Relaxed structures from a DFT study of atomic Cl adsorbed on bare bixbyite Y2O3(111)

They can include metastable forms and reference structures, such as a clean host or a free molecule. Learned potentials proposed many of the starting structures, and made any amorphous part.

A slab (ClO72Y48, net moment 1 μB), relaxed in r2SCAN+rVV10 with the first 40 atoms held:
121
Lattice="14.9658 0 0 -7.4829 12.9608 0 0 0 25" pbc="T T F"
O -0.028 6.558 5
O -1.793 9.699 5
O 1.81 9.658 5.001
O 3.585 6.307 5.317
O -3.818 6.697 5.316
O 0.222 12.912 5.317
O 9.199 3.11 5.449
O 7.665 6.412 5.45
O 10.955 0.029 5.457
O 5.573 3.434 5.451
O 2.027 3.454 5.459
O 9.457 9.473 5.458
Y 7.277 2.026 5.811
Y 9.565 5.29 5.811
Y 5.596 5.64 5.811
Y -0.003 8.639 5.75
Y -1.866 5.791 5.893
Y 3.393 8.45 5.894
Y -1.538 11.675 5.894
Y 11.103 2.109 6.04
Y 3.754 2.286 6.041
Y 1.62 5.535 6.039
Y 7.582 8.562 6.041
Y -3.504 8.785 6.039
Y 1.873 11.597 6.039
Y 0.318 2.337 6.259
Y -5.621 11.512 6.259
Y 5.294 12.068 6.259
O 1.976 0.774 6.368
O 13.301 1.325 6.368
O 7.161 10.857 6.368
O 5.379 0.816 6.641
O 11.563 4.25 6.64
O 5.496 7.889 6.642
O -0.355 4.382 6.806
O 3.86 10.463 6.805
O -3.515 11.072 6.805
O -1.696 7.598 7.076
O 1.743 7.694 7.076
O -0.058 10.624 7.076
O 7.552 2.272 7.974
O 5.674 5.275 7.974
O 9.202 5.383 7.969
O 10.992 1.896 8.212
O 3.626 2.488 8.21
O 7.812 8.585 8.213
O -4.053 8.659 8.348
O 0.285 2.105 8.435
O 2.014 5.122 8.353
O -5.807 11.665 8.436
O 2.031 12.12 8.372
O 5.521 12.148 8.45
Y 2.131 0.883 8.81
Y 5.587 1.342 8.8
Y 13.121 1.416 8.816
Y 11.011 4.181 8.828
Y 5.853 7.46 8.811
Y 7.203 10.671 8.869
Y -0.002 4.32 9.01
Y 7.478 4.313 9.006
Y -3.746 10.787 9.017
Y 3.735 10.796 9.027
Y 9.107 1.172 9.221
Y 3.95 4.48 9.221
Y 1.827 7.224 9.197
Y 9.388 7.282 9.194
Y -2.14 7.754 9.215
Y 0.271 10.91 9.221
O -0.274 6.507 9.565
O 1.964 9.441 9.607
O -1.727 9.967 9.64
O 4.039 0.003 9.664
O -2.014 3.503 9.676
O 5.483 9.481 9.724
O 7.137 0.057 9.82
O 11.319 6.168 9.846
O 3.97 6.745 9.822
O 9.273 3.357 10.048
O 7.388 6.335 10.034
O 5.748 3.233 10.052
O 13.183 0.938 10.949
O 1.668 1.027 10.949
O 7.646 10.968 11.049
O 0.335 4.242 11.225
O -4.048 10.595 11.218
O 3.608 11.126 11.241
O 9.507 7.814 11.309
O 9.456 0.743 11.388
O 3.383 4.383 11.39
O -1.906 7.837 11.524
O 1.668 7.304 11.662
O 0.276 10.713 11.711
Y -0.324 6.305 11.755
Y 2.16 9.525 11.788
Y -1.963 10.043 11.876
Y -3.94 12.855 11.897
Y 7.38 0.053 11.992
Y -1.666 3.139 11.985
Y 3.848 6.527 11.993
Y 5.609 9.982 12.024
Y 11.524 0.187 12.143
Y 1.839 2.85 12.127
Y 11.214 6.482 12.096
Y 14.864 0.044 12.205
Y 9.355 3.02 12.216
Y 5.392 3.341 12.217
Y 7.67 6.57 12.201
Y 9.105 9.738 12.264
O -2.006 12.154 12.533
O 7.288 2.222 12.573
O -2.053 5.208 12.559
O 9.394 5.221 12.562
O 5.749 5.507 12.578
O 4.004 8.608 12.585
O 3.791 1.936 12.699
O 11.359 2.329 12.71
O 7.247 8.645 12.73
O -0.008 2.074 13.016
O 5.653 11.95 13.025
O -5.732 11.923 13.053
Cl -3.771 8.754 13.915
